Relaxed surfaces of ThTcCoSi2 (Cccm)

Miller indices refer to the conventional cell with roughly a = 9.8 Å, b = 5.8 Å, c = 5.8 Å. A slab's termination, or an adsorbate's site, needn't be the most stable one. Unless it was free, the lattice is the bulk crystal's, which may come from another functional.

A (100) slab (8 Co, 16 Si, 8 Tc and 8 Th atoms), relaxed in r2SCAN:
40
Lattice="5.8338 0 0 0 5.9108 0 0 0 34.9488" pbc="T T F"
Th 1.489 0 8.243
Si 4.465 0 9.123
Si 1.347 2.955 9.102
Tc 2.932 1.516 10.201
Co 5.819 1.479 10.245
Tc 2.932 4.395 10.201
Co 5.819 4.432 10.245
Si 1.422 0 11.36
Si 4.461 2.955 11.382
Th 4.383 0 12.624
Th 1.473 2.955 12.644
Si 1.522 0 13.944
Si 4.292 2.955 13.944
Co 2.909 1.475 15.052
Tc 5.822 1.479 15.064
Co 2.909 4.436 15.052
Tc 5.822 4.432 15.064
Si 4.289 0 16.175
Si 1.533 2.955 16.172
Th 1.448 0 17.463
Th 4.364 2.955 17.486
Si 4.451 0 18.777
Si 1.372 2.955 18.774
Tc 2.906 1.476 19.885
Co 5.827 1.481 19.897
Tc 2.906 4.434 19.885
Co 5.827 4.43 19.897
Si 1.375 0 21.005
Si 4.439 2.955 21.005
Th 4.39 0 22.304
Th 1.466 2.955 22.324
Si 1.545 0 23.567
Si 4.339 2.955 23.589
Tc 0.016 1.44 24.749
Co 2.903 1.476 24.704
Co 2.903 4.435 24.704
Tc 0.016 4.471 24.749
Si 4.264 0 25.847
Si 1.549 2.955 25.826
Th 4.407 2.955 26.706

A (100) slab (8 Co, 16 Si, 8 Tc and 8 Th atoms, net moment 0.1 μB), relaxed in r2SCAN with the first 20 atoms held:
40
Lattice="5.8338 0 0 0 5.9108 0 0 0 33.649" pbc="T T F"
Si 4.453 0 12.642
Si 1.38 2.955 12.642
Co 0 1.478 13.759
Tc 2.917 1.478 13.759
Co 0 4.433 13.759
Tc 2.917 4.433 13.759
Si 1.38 0 14.875
Si 4.453 2.955 14.875
Th 4.375 0 16.175
Th 1.458 2.955 16.175
Si 1.537 0 17.474
Si 4.297 2.955 17.474
Tc 0 1.478 18.591
Co 2.917 1.478 18.591
Tc 0 4.433 18.591
Co 2.917 4.433 18.591
Si 4.297 0 19.707
Si 1.537 2.955 19.707
Th 1.458 0 21.007
Th 4.375 2.955 21.007
Si 1.564 0 7.956
Si 4.27 2.955 7.956
Tc 0 1.478 8.927
Tc 0 4.433 8.927
Co 2.917 1.478 8.972
Co 2.917 4.433 8.972
Si 4.311 0 10.021
Si 1.523 2.955 10.021
Th 1.437 0 11.289
Th 4.397 2.955 11.289
Si 4.445 0 22.261
Si 1.389 2.955 22.261
Co 0 1.478 23.433
Co 0 4.433 23.433
Tc 2.917 1.478 23.463
Tc 2.917 4.433 23.463
Si 1.367 0 24.611
Si 4.466 2.955 24.611
Th 4.358 0 25.491
Th 1.476 2.955 25.491

A (311) slab (20 Co, 40 Si, 20 Tc and 20 Th atoms), relaxed in r2SCAN:
100
Lattice="8.3048 0 0 3.9891 15.7657 0 0 0 27.0735" pbc="T T F"
Tc 9.248 5.429 7.872
Tc 7.09 13.312 7.872
Co 5.179 5.405 8.073
Co 11.326 13.288 8.073
Si 5.237 3.166 8.189
Si 3.08 11.048 8.189
Si 0.951 3.09 8.263
Si 7.098 10.973 8.263
Th 3.153 0.702 8.623
Si 3.089 6.188 8.648
Th 9.299 8.585 8.623
Si 9.236 14.071 8.648
Th 7.281 0.746 8.68
Si 7.194 6.211 8.72
Th 5.123 8.629 8.68
Si 5.036 14.093 8.72
Tc 3.087 3.79 9.056
Co 7.245 3.863 9.091
Co 5.087 11.746 9.091
Tc 9.234 11.673 9.056
Tc 5.2 2.113 10.322
Tc 3.042 9.995 10.322
Co 1.054 2.135 10.363
Co 7.201 10.018 10.363
Si 7.284 7.728 10.734
Si 5.126 15.611 10.734
Si 3.024 7.63 10.802
Si 9.171 15.512 10.802
Th 9.34 5.245 10.878
Th 7.182 13.127 10.878
Th 5.173 5.283 10.96
Th 11.32 13.166 10.96
Si 7.322 2.877 11.203
Si 5.164 10.759 11.203
Si 3.084 2.797 11.269
Si 9.231 10.68 11.269
Co 3.158 0.491 11.598
Tc 7.312 0.501 11.637
Tc 5.154 8.384 11.637
Co 9.305 8.374 11.598
Co 3.102 6.745 12.908
Tc 7.259 6.735 12.917
Tc 5.101 14.618 12.917
Co 9.249 14.628 12.908
Si 3.178 4.473 13.242
Si 9.325 12.356 13.242
Si 7.222 4.374 13.323
Si 5.064 12.257 13.323
Th 1.079 1.983 13.537
Th 5.231 1.983 13.537
Th 3.073 9.866 13.537
Th 7.226 9.866 13.537
Si 5.127 7.375 13.832
Si 9.388 7.474 13.75
Si 11.274 15.258 13.832
Si 7.23 15.357 13.75
Co 5.203 5.103 14.166
Tc 9.351 5.113 14.156
Tc 7.193 12.996 14.156
Co 11.35 12.986 14.166
Tc 3.151 3.465 15.437
Tc 9.298 11.348 15.437
Co 7.305 3.475 15.476
Co 5.147 11.357 15.476
Si 7.379 1.168 15.804
Si 5.221 9.051 15.804
Si 3.141 1.089 15.87
Si 9.288 8.972 15.87
Th 3.132 6.566 16.114
Th 9.279 14.448 16.114
Th 7.27 6.604 16.196
Th 5.112 14.487 16.196
Si 9.326 4.12 16.339
Si 5.28 4.219 16.271
Si 7.168 12.003 16.339
Si 3.122 12.102 16.271
Co 1.104 1.831 16.711
Co 7.251 9.714 16.711
Tc 5.263 1.853 16.751
Tc 3.105 9.736 16.751
Co 3.218 0.103 17.983
Tc 7.375 0.176 18.018
Co 9.365 7.986 17.983
Tc 5.218 8.059 18.018
Th 3.181 3.22 18.393
Si 9.415 5.638 18.354
Si 5.216 5.66 18.425
Th 9.328 11.103 18.393
Si 7.257 13.521 18.354
Si 11.363 13.543 18.425
Th 7.31 3.264 18.451
Th 5.152 11.146 18.451
Si 1.207 0.876 18.811
Si 7.354 8.758 18.811
Si 5.225 0.8 18.884
Si 3.067 8.683 18.884
Co 3.125 6.444 19
Co 9.272 14.327 19
Tc 7.362 6.419 19.201
Tc 5.204 14.302 19.201

A (310) slab (16 Co, 32 Si, 16 Tc and 16 Th atoms), relaxed in r2SCAN with the first 36 atoms held:
80
Lattice="5.9108 0 0 0 19.9924 0 0 0 26.0347" pbc="T T F"
Th 0 4.346 10.865
Tc 1.478 9.344 10.865
Tc 4.433 9.344 10.865
Th 0 14.342 10.865
Tc 1.478 19.34 10.865
Tc 4.433 19.34 10.865
Si 0 1.232 11.099
Si 0 11.228 11.099
Si 2.955 5.042 11.965
Si 2.955 15.038 11.965
Th 2.955 1.792 12.275
Co 1.478 6.79 12.275
Co 4.433 6.79 12.275
Th 2.955 11.788 12.275
Co 1.478 16.786 12.275
Co 4.433 16.786 12.275
Si 2.955 8.538 12.585
Si 2.955 18.534 12.585
Si 0 2.352 13.45
Si 0 12.348 13.45
Tc 1.478 4.237 13.685
Tc 4.433 4.237 13.685
Th 0 9.235 13.685
Tc 1.478 14.233 13.685
Tc 4.433 14.233 13.685
Th 0 19.231 13.685
Si 0 6.121 13.919
Si 0 16.118 13.919
Si 2.955 9.932 14.785
Si 2.955 19.928 14.785
Co 1.478 1.683 15.095
Co 4.433 1.683 15.095
Th 2.955 6.681 15.095
Co 1.478 11.68 15.095
Co 4.433 11.68 15.095
Th 2.955 16.678 15.095
Si 0 2.681 7.842
Si 0 12.678 7.842
Tc 1.594 4.439 8.139
Tc 4.316 4.439 8.139
Tc 1.594 14.435 8.139
Tc 4.316 14.435 8.139
Si 0 6.263 8.361
Th 0 9.597 8.362
Si 0 16.259 8.361
Th 0 19.594 8.362
Si 2.955 0.165 9.115
Si 2.955 10.161 9.115
Co 1.471 1.936 9.438
Co 4.44 1.936 9.438
Co 1.471 11.932 9.438
Co 4.44 11.932 9.438
Th 2.955 6.89 9.481
Th 2.955 16.886 9.481
Si 2.955 3.665 9.899
Si 2.955 13.661 9.899
Si 0 7.442 10.653
Si 0 17.439 10.653
Si 2.955 3.445 15.407
Si 2.955 13.441 15.407
Si 0 7.267 16.228
Si 0 17.263 16.228
Th 0 4.108 16.453
Tc 1.444 9.162 16.523
Tc 4.467 9.162 16.523
Th 0 14.104 16.453
Tc 1.444 19.158 16.523
Tc 4.467 19.158 16.523
Si 0 1.091 16.822
Si 0 11.087 16.822
Si 2.955 4.637 17.597
Si 2.955 14.633 17.597
Th 2.955 1.457 17.651
Co 1.575 6.521 17.683
Co 4.335 6.521 17.683
Th 2.955 11.453 17.651
Co 1.575 16.517 17.683
Co 4.335 16.517 17.683
Si 2.955 8.27 18.117
Si 2.955 18.266 18.117
